Relaxed surfaces of Cu2HgSnSe4 (I-42m)

Miller indices refer to the conventional cell with roughly a = 5.8 Å, c = 11.4 Å. A slab's termination, or an adsorbate's site, needn't be the most stable one. Unless it was free, the lattice is the bulk crystal's, which may come from another functional.

A (102) slab with NH3 added as an adsorbate (8 Cu, 3 H, 4 Hg, 1 N, 16 Se and 4 Sn atoms), relaxed in r2SCAN with the first 16 atoms held:
36
Lattice="5.8655 0 0 0 16.4128 0 0 0 20.77" pbc="T T F"
Se 1.257 6.125 5.766
Se 1.593 2.411 5.949
Sn 5.669 8.361 5.914
Se 1.413 14.239 6.003
Se 1.514 10.303 6.208
Hg 0.446 0.244 6.526
Cu 0.277 4.209 6.652
Cu 0.352 12.256 6.698
Hg 2.802 6.21 7.853
Cu 2.715 1.989 7.993
Se 4.306 12.138 8.037
Se 4.299 3.888 8.057
Cu 2.919 10.147 8.104
Sn 2.87 14.298 8.101
Se 4.231 0.097 8.256
Se 4.406 8.295 8.253
Se 1.292 1.865 10.013
Se 1.328 10.035 9.987
Sn 5.793 4.073 10.175
Se 1.347 6.234 10.229
Cu 5.701 8.128 10.3
Hg 5.796 12.389 10.277
Se 1.448 14.546 10.283
Cu 5.607 16.388 10.303
Cu 3.229 6.027 11.588
Hg 3.31 1.69 11.725
Cu 3.329 14.3 11.689
Sn 3.02 10.092 11.868
Se 4.379 4.122 12.301
Se 4.344 7.985 12.309
Se 4.618 16.062 12.446
Se 4.211 12.26 12.509
H 0.745 9.235 13.268
H 0.798 10.86 13.43
N 1.372 10.017 13.48
H 1.71 9.912 14.431

A (102) slab (8 Cu, 4 Hg, 16 Se and 4 Sn atoms), relaxed in r2SCAN with the first 16 atoms held:
32
Lattice="5.8655 0 0 0 16.4128 0 0 0 20.77" pbc="T T F"
Se 1.257 6.125 5.766
Se 1.593 2.411 5.949
Sn 5.669 8.361 5.914
Se 1.413 14.239 6.003
Se 1.514 10.303 6.208
Hg 0.446 0.244 6.526
Cu 0.277 4.209 6.652
Cu 0.352 12.256 6.698
Hg 2.802 6.21 7.853
Cu 2.715 1.989 7.993
Se 4.306 12.138 8.037
Se 4.299 3.888 8.057
Cu 2.919 10.147 8.104
Sn 2.87 14.298 8.101
Se 4.231 0.097 8.256
Se 4.406 8.295 8.253
Se 1.304 1.839 10.021
Se 1.463 10.058 10.013
Sn 5.806 4.051 10.167
Se 1.376 6.212 10.24
Cu 5.854 8.195 10.162
Se 1.371 14.46 10.216
Cu 5.651 16.361 10.284
Hg 5.723 12.156 10.417
Cu 3.293 6.088 11.572
Cu 3.219 14.128 11.622
Hg 3.387 1.697 11.744
Se 4.452 8.041 12.074
Se 4.358 4.112 12.273
Sn 2.752 9.981 12.326
Se 4.522 15.939 12.323
Se 4.187 12.218 12.521
